Relaxed point defects in Mg3Te2Se (Cc)

Each is one defect in a periodic cell, named by the atoms that it adds and removes. Nearby atoms may have rearranged, and its site needn't be the most stable one. Unless it was free, the lattice is the bulk crystal's, which may come from another functional.

One interstitial Ag atom (AgMg24Se8Te16), relaxed in r2SCAN+rVV10 with the lattice free:
49
Lattice="6.3854 6.684 -7.2375 12.7559 0.0093 -14.4795 -2.6042 13.3508 -14.5039" pbc="T T T"
Te 14.044 16.768 -31.628
Mg 10.164 14.361 -28.985
Mg 10.342 18.901 -28.831
Te 12.769 14.499 -27.988
Mg 8.902 12.397 -25.349
Mg 12.899 14.481 -25.212
Mg 8.879 16.558 -25.202
Te 11.511 12.232 -24.36
Te 15.367 10.079 -24.342
Se 7.674 14.436 -24.339
Mg 11.458 7.643 -21.759
Mg 7.629 14.33 -21.744
Mg 7.587 10.169 -21.617
Mg 11.628 12.237 -21.589
Mg 3.826 16.867 -21.553
Te 10.232 9.96 -20.796
Te 14.049 7.814 -20.718
Se 6.393 12.289 -20.749
Te 6.443 16.642 -20.719
Mg 6.336 12.386 -18.151
Mg 10.193 5.684 -18.133
Mg 10.177 9.883 -18.051
Mg 13.995 3.202 -17.93
Mg 14.235 7.804 -17.94
Mg 2.686 14.476 -17.93
Te 12.796 5.574 -17.105
Se 8.958 7.729 -17.119
Te 5.14 10.075 -17.129
Te 1.278 12.229 -17.107
Se 5.132 14.426 -17.109
Mg 8.867 7.573 -14.471
Mg 5.044 10.159 -14.354
Mg 8.911 3.465 -14.329
Mg 1.42 12.245 -14.332
Te 11.544 3.3 -13.473
Se 7.668 5.561 -13.456
Te 3.849 7.795 -13.504
Te 7.672 9.956 -13.469
Se 3.862 12.287 -13.491
Mg 7.669 5.703 -10.854
Mg 4.001 7.816 -10.727
Mg -0.025 9.859 -10.705
Te 6.457 3.391 -9.876
Te 2.562 5.579 -9.903
Se 6.433 7.743 -9.845
Ag 3.829 3.206 -8.03
Mg 2.717 5.595 -7.079
Te 5.151 1.1 -6.214
Se 5.183 5.656 -6.199

One interstitial H atom (HMg36Se12Te24, net moment 1 μB), relaxed in r2SCAN+rVV10 with the lattice free:
73
Lattice="-0.0106 -13.3004 -0.0184 8.9523 -6.633 7.2119 -5.1161 -13.2844 14.454" pbc="T T T"
Mg -0.007 -3.208 0.137
Mg 0.206 -7.806 0.206
H 0.55 -8.335 3.193
Mg 2.442 -7.622 3.516
Mg 2.775 -12.248 3.698
Mg -1.291 -10.123 3.733
Mg 2.567 -3.468 3.749
Mg -1.066 -5.583 3.758
Te 5.19 -16.576 4.568
Te 1.316 -14.428 4.571
Se 5.19 -12.249 4.584
Te 1.351 -10.018 4.65
Te 5.08 -7.784 4.555
Se 1.357 -5.557 4.636
Mg 1.289 -18.957 7.202
Mg 5.132 -12.334 7.184
Mg -2.568 -16.491 7.348
Mg 5.103 -16.488 7.337
Mg 1.468 -14.416 7.346
Mg 5.291 -7.77 7.326
Mg 1.268 -9.817 7.442
Mg -2.38 -7.777 7.385
Te 3.891 -18.836 8.194
Te 0.067 -16.665 8.196
Te 7.735 -16.71 8.178
Se 3.902 -14.369 8.201
Te 0.05 -12.188 8.201
Te 7.73 -12.19 8.198
Te 3.918 -10.035 8.199
Se 0.061 -7.694 8.229
Se 7.725 -7.727 8.196
Mg 0.001 -20.922 10.809
Mg 7.659 -20.931 10.779
Mg 3.845 -14.281 10.801
Mg -3.671 -18.844 10.987
Mg 4.019 -18.835 10.967
Mg -0.006 -16.764 10.963
Mg 0.188 -12.194 10.976
Mg -3.855 -10.13 10.995
Mg 3.847 -10.126 10.976
Te -1.214 -23.232 11.782
Te 6.472 -23.241 11.79
Te 2.608 -21.077 11.799
Se -1.221 -18.877 11.808
Se 6.456 -18.884 11.809
Te 2.627 -16.574 11.81
Te -1.232 -14.422 11.819
Te 6.439 -14.426 11.825
Se 2.626 -12.241 11.822
Mg 2.57 -25.624 14.403
Mg -1.247 -18.952 14.4
Mg 6.398 -18.965 14.405
Mg -1.259 -23.131 14.548
Mg 2.742 -21.064 14.574
Mg 2.561 -16.471 14.582
Mg -1.086 -14.418 14.592
Te -2.509 -25.471 15.394
Te 5.164 -25.47 15.422
Te 1.361 -23.33 15.415
Se -2.44 -21.007 15.384
Se 5.18 -21.007 15.422
Te 1.344 -18.822 15.422
Te -2.484 -16.675 15.43
Te 5.19 -16.673 15.434
Se 1.351 -14.358 15.444
Mg 1.313 -27.572 18.027
Mg 5.118 -20.92 18.02
Mg 1.251 -23.392 18.188
Mg 1.433 -18.851 18.199
Te 3.89 -23.208 19.031
Se 3.88 -18.889 19.039
Te 3.894 -27.715 19.072
Mg 3.833 -32.282 21.616

One interstitial C atom (CMg36Se12Te24, net moment 2 μB), relaxed in r2SCAN+rVV10 with the lattice free:
73
Lattice="-0.0143 -13.3308 -0.0557 9.0145 -6.6254 7.236 -5.0617 -13.2757 14.3855" pbc="T T T"
Mg 0.036 -12.354 -0.012
Mg 0.192 -7.775 0.133
Mg 0.004 -3.188 0.137
Mg 2.571 -7.682 3.558
Mg 2.699 -3.725 3.643
Mg -1.284 -10.124 3.717
Mg -1.084 -5.542 3.759
Mg 2.869 -12.164 3.998
Te 0.981 -14.909 4.152
Te 5.186 -7.731 4.544
Te 5.202 -16.532 4.582
Se 5.365 -12.172 4.625
Te 1.333 -9.919 4.589
Se 1.356 -5.668 4.619
C 2.071 -13.636 5.322
Mg 1.309 -18.92 7.172
Mg -2.539 -12.301 7.182
Mg 5.204 -12.316 7.209
Mg -2.496 -16.445 7.307
Mg 1.685 -14.178 7.35
Mg 5.279 -7.756 7.302
Mg 5.16 -16.472 7.369
Mg 1.28 -9.784 7.354
Mg -2.331 -7.737 7.395
Te 0.183 -16.521 8.067
Se 7.721 -7.698 8.136
Te 3.924 -18.831 8.17
Te 7.81 -16.676 8.183
Te 7.812 -12.156 8.229
Te 0.039 -12.109 8.226
Te 3.925 -10.024 8.184
Se 0.109 -7.648 8.232
Se 4.066 -14.348 8.319
Mg 7.367 -20.929 10.632
Mg 0.048 -20.935 10.769
Mg -3.771 -14.226 10.771
Mg -3.801 -23.42 10.911
Mg -3.601 -18.816 10.913
Mg 4.022 -18.79 10.95
Mg 0.041 -16.71 10.853
Mg 3.938 -14.25 10.884
Mg 0.209 -12.152 10.99
Mg 3.816 -10.112 10.959
Se -1.145 -18.854 11.717
Te 6.424 -23.277 11.767
Te -1.181 -23.224 11.804
Te 2.653 -21.061 11.772
Se 6.467 -18.846 11.807
Te 2.65 -16.539 11.801
Te -1.186 -14.394 11.812
Se 2.648 -12.224 11.841
Te 6.54 -14.406 11.862
Mg -1.157 -19.005 14.31
Mg 2.658 -25.596 14.382
Mg 2.821 -21.046 14.549
Mg -1.257 -23.201 14.585
Mg 2.622 -16.444 14.573
Mg -1.016 -14.376 14.593
Se -2.423 -21.019 15.349
Te -2.386 -16.712 15.29
Te 5.276 -25.427 15.376
Te 1.414 -23.307 15.361
Se 5.261 -20.979 15.406
Te 1.416 -18.805 15.407
Te 5.261 -16.626 15.428
Se 1.434 -14.314 15.425
Te -2.463 -25.541 15.536
Mg 1.406 -27.52 17.962
Mg 1.432 -23.33 18.128
Mg 1.57 -18.751 18.189
Te 4.003 -27.687 18.98
Te 4.051 -23.16 18.989
Se 4.01 -18.828 19.056

One interstitial O atom (Mg36OSe12Te24), relaxed in r2SCAN+rVV10 with the lattice free:
73
Lattice="-8.9191 6.6069 -7.1437 -8.9451 -6.6895 -7.1875 -5.2194 -13.2587 14.4447" pbc="T T T"
Mg -15.18 1.01 -10.57
Te -12.716 -3.313 -9.821
Se -12.732 1.009 -9.78
Te -16.602 -1.205 -9.705
Mg -8.962 -5.726 -7.195
Mg -12.789 0.94 -7.187
Mg -16.659 -5.728 -7.106
Mg -12.797 -3.235 -7.056
Mg -8.808 -1.148 -7.021
Mg -8.993 3.428 -7.027
Te -14.038 -5.553 -6.166
Te -10.175 -3.427 -6.185
Se -14.002 -1.126 -6.188
Te -10.208 1.08 -6.151
Mg -10.273 -7.65 -3.569
Mg -14.063 -1.091 -3.609
Mg -6.445 -0.954 -3.553
Mg -17.99 -7.68 -3.476
Mg -13.903 -5.544 -3.406
Mg -10.245 -3.504 -3.414
Mg -10.1 1.088 -3.382
Mg -6.432 3.148 -3.399
Mg -21.696 -10.158 -3.225
Te -11.505 -9.944 -2.574
Te -15.327 -7.788 -2.628
Te -7.613 -3.298 -2.576
Se -11.475 -5.6 -2.536
Te -15.308 -3.326 -2.481
Te -11.486 -1.171 -2.539
Te -3.854 -1.043 -2.547
Se -7.676 1.062 -2.512
Te -19.065 -9.961 -2.259
Mg -15.327 -12.722 -0.143
Mg -15.069 -7.742 0.112
Mg -11.503 -5.641 0.064
Mg -11.534 -9.817 0.186
Mg -7.547 -7.773 0.206
Mg -7.712 -3.172 0.195
Mg -11.364 -1.15 0.232
Mg -3.686 -1.113 0.206
Mg -19.21 -9.861 0.591
Te -12.798 -12.172 1.004
Te -15.872 -10.277 1.032
Te -5.076 -3.385 1.007
Se -1.249 -1.06 1.03
Te -20.505 -12.271 1.109
Te -8.925 -10.036 1.067
Se -12.695 -7.69 1.077
Te -8.921 -5.513 1.072
Se -8.943 -1.083 1.103
Te -12.741 -3.391 1.164
O -17.712 -9.894 1.794
Mg -17.034 -10.043 3.648
Mg -16.694 -14.27 3.664
Mg -12.91 -7.674 3.69
Mg -12.786 -12.095 3.819
Mg -9.039 -10.134 3.835
Mg -8.872 -5.531 3.848
Mg -5.187 -3.49 3.772
Se -6.379 -5.666 4.517
Te -14.086 -14.412 4.646
Se -10.317 -12.229 4.642
Te -14.285 -9.894 4.658
Te -10.283 -7.787 4.658
Se -14.061 -5.578 4.699
Mg -10.368 -12.346 7.241
Mg -6.47 -9.953 7.443
Mg -10.172 -7.813 7.428
Te -7.736 -12.304 8.228
Se -11.619 -14.33 8.306
Te -11.574 -10.057 8.269
Se -7.716 -7.835 8.251
Mg -7.585 -12.148 11.01

One interstitial N atom (Mg36NSe12Te24, net moment 1 μB), relaxed in r2SCAN+rVV10 with the lattice free:
73
Lattice="0.0044 -13.3493 -0.035 9.0238 -6.6587 7.2882 -4.9538 -13.3094 14.3785" pbc="T T T"
Mg 0.033 -3.198 0.182
Mg 2.314 -7.562 3.349
Mg -1.205 -14.307 3.631
Mg 2.576 -16.786 3.734
Mg -1.274 -10.15 3.715
Mg 2.78 -12.219 3.765
Mg -1.104 -5.511 3.758
Te 1.37 -9.93 4.548
Te 4.722 -8.328 4.536
Te 1.386 -14.446 4.632
Se 1.343 -5.555 4.601
Te 5.173 -16.604 4.65
Se 5.198 -12.385 4.669
N 5.955 -6.983 5.397
Mg 1.4 -19.021 7.177
Mg -2.425 -12.326 7.183
Mg -2.46 -16.513 7.342
Mg 5.185 -12.294 7.28
Mg 1.462 -9.791 7.342
Mg 5.652 -7.597 7.321
Mg 5.156 -16.497 7.416
Mg 1.568 -14.427 7.401
Mg -2.275 -7.778 7.361
Te 3.989 -18.886 8.215
Te 0.183 -16.714 8.182
Te 7.807 -16.736 8.231
Te 0.194 -12.143 8.175
Te 4.107 -9.893 8.205
Se 0.171 -7.715 8.206
Se 3.989 -14.362 8.288
Te 7.805 -12.207 8.268
Se 7.976 -7.718 8.391
Mg 0.155 -20.949 10.771
Mg -3.687 -14.257 10.771
Mg -3.678 -23.449 10.9
Mg 3.95 -23.439 10.939
Mg -3.521 -18.832 10.939
Mg 3.954 -14.319 10.883
Mg 4.133 -18.887 10.991
Mg 0.14 -16.791 10.953
Mg 0.327 -12.181 10.951
Te -1.046 -23.259 11.751
Se -1.076 -18.907 11.79
Te -1.082 -14.431 11.774
Se 2.759 -12.234 11.827
Te 6.565 -23.259 11.863
Te 2.724 -21.107 11.864
Se 6.565 -18.922 11.874
Te 2.747 -16.635 11.887
Te 6.566 -14.445 11.874
Mg -4.876 -25.672 14.355
Mg 2.764 -25.71 14.386
Mg -4.854 -21.111 14.419
Mg -1.052 -18.998 14.389
Mg -1.091 -23.172 14.519
Mg -0.911 -14.422 14.548
Mg 2.917 -21.092 14.645
Mg 2.676 -16.61 14.676
Se -2.402 -21.046 15.199
Te -2.281 -25.52 15.377
Te 5.35 -25.533 15.45
Te 1.543 -23.409 15.394
Te -2.28 -16.703 15.378
Se 1.52 -14.409 15.414
Se 5.37 -21.037 15.467
Te 5.346 -16.705 15.455
Te 1.46 -18.948 15.65
Mg 1.462 -27.694 17.969
Mg 1.542 -23.701 18.139
Mg 1.643 -18.871 18.502
Te 4.069 -27.755 18.955
Te 4.091 -23.214 19.066
Se 4.174 -18.868 19.094

One interstitial B atom (BMg36Se12Te24, net moment 1 μB), relaxed in r2SCAN+rVV10 with the lattice free:
73
Lattice="-0.103 13.3475 -0.0766 -8.8972 -6.5625 -7.2263 -4.9056 -13.3916 14.5221" pbc="T T T"
Mg -9.006 3.593 -7.174
Mg -6.496 -0.675 -3.884
B -5.277 -2.838 -3.746
Mg -10.057 -7.516 -3.616
Mg -6.009 8.034 -3.62
Mg -10.13 -3.354 -3.544
Mg -10.055 1.254 -3.473
Mg -6.461 3.383 -3.501
Te -3.818 3.307 -2.653
Te -7.558 5.804 -2.691
Te -7.432 -3.071 -2.573
Te -3.943 -1.181 -2.577
Se -7.623 1.235 -2.62
Se -3.718 7.54 -2.579
Mg -11.378 -5.595 -0.02
Mg -7.649 1.037 -0.016
Mg -3.856 7.597 -0.018
Mg -3.857 3.474 0.118
Mg -11.379 -9.768 0.165
Mg -7.387 -7.687 0.156
Mg -11.264 -1.06 0.153
Mg -7.605 -3.102 0.254
Mg -3.667 -1.158 0.252
Te -1.208 3.286 0.932
Te -8.737 -9.974 0.982
Te -8.808 -5.461 1.046
Te -4.985 -3.444 1.026
Se -1.221 -1.077 1.005
Se -8.844 -1.001 1.042
Te -5.045 1.12 0.987
Se -5.072 5.574 0.992
Te -1.287 7.814 0.986
Mg -8.802 -10.086 3.748
Mg -4.993 -7.664 3.66
Mg -8.952 -1.016 3.669
Mg -12.489 -12.118 3.775
Mg -12.576 -3.475 3.811
Mg -5.051 -3.48 3.808
Mg -4.862 1.13 3.762
Mg -8.723 -5.412 3.855
Se -10.027 -12.194 4.571
Te -10.065 -7.753 4.577
Se -6.24 -5.616 4.624
Te -2.41 -3.24 4.621
Te -6.281 -1.11 4.569
Se -2.403 1.099 4.599
Te -6.284 3.379 4.586
Te -2.473 5.52 4.594
Te -10.063 -3.231 4.915
Mg -10.059 -12.214 7.141
Mg -6.262 -5.726 7.215
Mg -13.768 -14.358 7.297
Mg -9.905 -7.752 7.345
Mg -6.11 -1.135 7.335
Mg -6.234 -9.893 7.434
Se -11.361 -14.181 8.109
Mg -10.178 -3.074 8.135
Te -7.479 -12.262 8.218
Te -11.29 -9.98 8.242
Se -7.478 -7.775 8.224
Te -11.378 -5.574 8.181
Te -3.666 -5.578 8.221
Te -7.422 -3.409 8.195
Se -3.691 -1.082 8.221
Te -3.716 3.232 8.243
Mg -7.471 -7.831 10.812
Mg -3.788 -1.082 10.825
Mg -7.779 -3.659 10.921
Mg -7.345 -12.31 10.962
Te -4.884 -7.888 11.777
Te -5.085 -3.341 11.814
Se -5.037 0.978 11.789
Mg -4.946 -12.437 14.458

One interstitial Cl atom (ClMg36Se12Te24, net moment 1 μB), relaxed in r2SCAN+rVV10 with the lattice free:
73
Lattice="-0.0427 13.3421 -0.0173 -8.9727 -6.6327 -7.2186 -5.0846 -13.3445 14.5039" pbc="T T T"
Mg -8.878 -1.079 -7.114
Mg -6.491 -1.008 -3.64
Mg -10.197 -7.6 -3.548
Mg -6.158 -5.314 -3.471
Mg -6.542 3.239 -3.475
Mg -10.16 1.157 -3.445
Te -3.869 3.365 -2.658
Se -7.725 1.097 -2.625
Te -7.618 5.675 -2.643
Se -3.779 7.535 -2.591
Te -7.835 -3.235 -2.528
Te -3.994 -0.488 -2.265
Mg -11.528 -5.652 0.013
Mg -7.765 0.994 -0.03
Mg -3.866 7.601 -0.015
Mg -7.524 -7.753 0.142
Mg -3.888 3.475 0.119
Mg -0.085 10.144 0.135
Mg -11.55 -9.843 0.162
Mg -7.773 -3.168 0.218
Mg -11.379 -1.124 0.173
Mg -3.657 -1.137 0.406
Te -8.904 -10.028 0.992
Te -5.092 -3.43 0.957
Te -5.151 1.151 1.008
Te -1.264 3.272 0.978
Se -5.122 5.573 0.972
Te -1.288 7.793 0.996
Te -8.946 -5.539 1.061
Se -1.193 -1.065 1.066
Se -8.957 -1.037 1.055
Mg -5.147 -7.692 3.571
Mg -5.158 -3.501 3.747
Mg -9.048 -0.96 3.657
Mg -12.687 -12.143 3.815
Mg -9 -10.129 3.766
Mg -8.845 -5.507 3.84
Mg -12.757 -3.429 3.817
Mg -4.993 1.118 3.792
Mg -1.429 3.193 3.76
Se -6.356 -5.647 4.546
Se -10.233 -12.224 4.642
Te -10.235 -7.79 4.633
Te -2.522 -3.265 4.605
Te -6.395 -1.132 4.552
Se -2.56 1.043 4.629
Te -6.403 3.37 4.609
Te -2.615 5.556 4.614
Te -10.18 -3.241 4.774
Mg -6.286 -5.842 7.121
Mg -10.288 -12.312 7.24
Mg -6.17 -1.142 7.32
Mg -6.41 -9.931 7.4
Mg -10.085 -7.768 7.41
Mg -10.203 -3.126 7.649
Te -7.417 -3.506 7.993
Se -11.551 -14.309 8.227
Te -7.64 -12.304 8.221
Te -11.496 -10.018 8.249
Se -7.616 -7.794 8.213
Te -11.511 -5.542 8.232
Se -3.767 -1.074 8.237
Te -3.81 3.255 8.248
Te -3.747 -5.583 8.252
Cl -9.856 -16.307 10.371
Mg -7.675 -3.849 10.735
Mg -7.65 -7.764 10.811
Mg -3.859 -0.986 10.832
Mg -7.364 -12.088 10.961
Te -5.063 -7.81 11.833
Te -5.203 -3.236 11.845
Se -5.029 1.085 11.862
Mg -5.096 -12.362 14.488

One interstitial Fe atom (FeMg36Se12Te24, net moment 2 μB), relaxed in r2SCAN+rVV10 with the lattice free:
73
Lattice="-8.956 6.6641 -7.2252 -8.9804 -6.6695 -7.1998 -5.1307 -13.3705 14.4741" pbc="T T T"
Mg -15.253 1.085 -10.643
Te -12.724 -3.252 -9.864
Te -16.637 -1.165 -9.816
Se -12.844 1.003 -9.763
Mg -16.658 -5.711 -7.218
Mg -12.852 0.946 -7.181
Mg -12.834 -3.2 -7.095
Mg -8.803 -1.157 -7.023
Mg -9.022 3.438 -7.045
Te -14.042 -5.567 -6.257
Te -10.209 -3.415 -6.21
Se -14.046 -1.106 -6.173
Te -10.229 1.087 -6.223
Mg -17.956 -7.665 -3.587
Mg -10.269 -7.66 -3.617
Mg -6.366 -1.007 -3.596
Mg -13.912 -5.561 -3.483
Mg -6.389 3.172 -3.461
Mg -14.132 -10.186 -3.395
Mg -10.273 -3.487 -3.445
Mg -10.053 1.101 -3.447
Te -3.746 -1.222 -2.657
Te -19.149 -9.979 -2.573
Te -11.477 -9.96 -2.615
Te -15.33 -7.791 -2.636
Se -11.481 -5.61 -2.604
Te -15.323 -3.324 -2.615
Te -7.64 -3.284 -2.601
Te -11.484 -1.13 -2.596
Se -7.607 1.046 -2.614
Mg -11.502 -5.669 -0.011
Mg -15.429 -12.422 0.13
Mg -11.506 -9.813 0.144
Mg -15.175 -7.73 0.124
Mg -3.671 -1.157 0.118
Mg -19.302 -9.912 0.195
Mg -7.517 -7.802 0.183
Mg -7.693 -3.202 0.171
Mg -11.337 -1.204 0.17
Te -16.605 -9.987 0.933
Te -20.471 -12.272 1.049
Te -12.71 -12.201 0.965
Te -8.898 -10.07 1.02
Se -12.741 -7.71 0.995
Te -8.912 -5.551 1.027
Te -12.771 -3.413 1.021
Te -5.067 -3.397 1.03
Se -8.91 -1.08 1.012
Se -1.236 -1.078 0.986
Fe -14.499 -10.806 2.227
Mg -16.612 -14.265 3.605
Mg -12.77 -7.617 3.593
Mg -5.149 -7.671 3.65
Mg -12.735 -12.314 3.801
Mg -16.664 -10.374 3.778
Mg -9.018 -10.193 3.79
Mg -8.755 -5.567 3.809
Mg -12.807 -3.535 3.797
Se -10.261 -12.302 4.624
Te -13.968 -9.912 4.633
Te -10.187 -7.805 4.611
Se -14.046 -5.635 4.63
Te -14.058 -14.554 4.69
Se -6.339 -5.63 4.699
Mg -10.285 -12.401 7.219
Mg -14.116 -19.075 7.251
Mg -6.452 -9.905 7.378
Mg -10.114 -7.857 7.384
Te -7.685 -12.232 8.241
Te -11.511 -10.111 8.234
Se -7.685 -7.816 8.221
Se -11.492 -14.439 8.277
Mg -7.543 -12.276 11.021

One interstitial F atom (FMg36Se12Te24, net moment 1 μB), relaxed in r2SCAN+rVV10 with the lattice free:
73
Lattice="0.0168 -13.3305 -0.0826 9.0129 -6.6317 7.2054 -5.0064 -13.2343 14.306" pbc="T T T"
Mg 0.137 -7.723 0.107
Mg 2.585 -7.614 3.531
Mg -1.09 -5.526 3.628
Mg -1.265 -10.111 3.667
Mg 2.619 -3.564 3.673
Te 1.229 -14.562 4.252
Mg 2.877 -12.179 4.254
Se 5.434 -12.215 4.45
Te 5.231 -16.556 4.502
Te 1.35 -9.878 4.544
Te 5.194 -7.759 4.517
Se 1.336 -5.596 4.552
F 2.957 -12.571 6.192
Mg 4.85 -12.358 7
Mg 1.327 -18.866 7.077
Mg 1.851 -13.965 7.088
Mg -2.427 -16.399 7.225
Mg 5.229 -16.526 7.286
Mg 8.946 -9.888 7.327
Mg 1.313 -9.712 7.326
Mg -2.312 -7.698 7.331
Mg 5.315 -7.75 7.281
Te 0.275 -16.397 7.9
Te 3.943 -18.848 8.067
Te 7.868 -16.704 8.107
Te 7.614 -12.184 8.087
Te 0.072 -12.082 8.127
Se 7.755 -7.719 8.104
Te 3.943 -9.966 8.171
Se 0.109 -7.591 8.202
Se 4.079 -14.486 8.275
Mg 7.598 -20.919 10.581
Mg 0.09 -20.912 10.713
Mg 0.114 -16.653 10.722
Mg -3.714 -14.196 10.685
Mg -3.722 -23.396 10.809
Mg 3.914 -23.404 10.836
Mg -3.538 -18.775 10.81
Mg 4.086 -18.807 10.834
Mg 3.968 -14.266 10.809
Mg 0.28 -12.125 10.896
Se -1.082 -18.795 11.615
Te 6.551 -23.238 11.668
Te 2.702 -21.052 11.685
Se 6.523 -18.863 11.697
Te 2.701 -16.566 11.706
Te -1.127 -14.359 11.728
Se 2.714 -12.206 11.745
Te -1.119 -23.238 11.754
Te 6.572 -14.394 11.775
Mg -4.936 -25.614 14.249
Mg -1.13 -18.949 14.218
Mg 2.717 -25.575 14.251
Mg 6.506 -18.905 14.298
Mg 2.862 -21.018 14.448
Mg 2.666 -16.447 14.466
Mg -0.982 -14.391 14.518
Mg -1.234 -23.161 14.551
Te 5.333 -25.387 15.246
Te 1.456 -23.29 15.223
Se -2.406 -20.968 15.243
Te -2.399 -16.682 15.222
Se 5.303 -20.956 15.296
Te 1.445 -18.791 15.305
Te 5.301 -16.608 15.325
Se 1.48 -14.314 15.29
Te -2.414 -25.586 15.53
Mg 1.522 -27.532 17.792
Mg 1.509 -23.294 17.981
Mg 1.613 -18.737 18.081
Te 4.101 -27.668 18.839
Te 4.116 -23.133 18.864
Se 4.059 -18.811 18.937
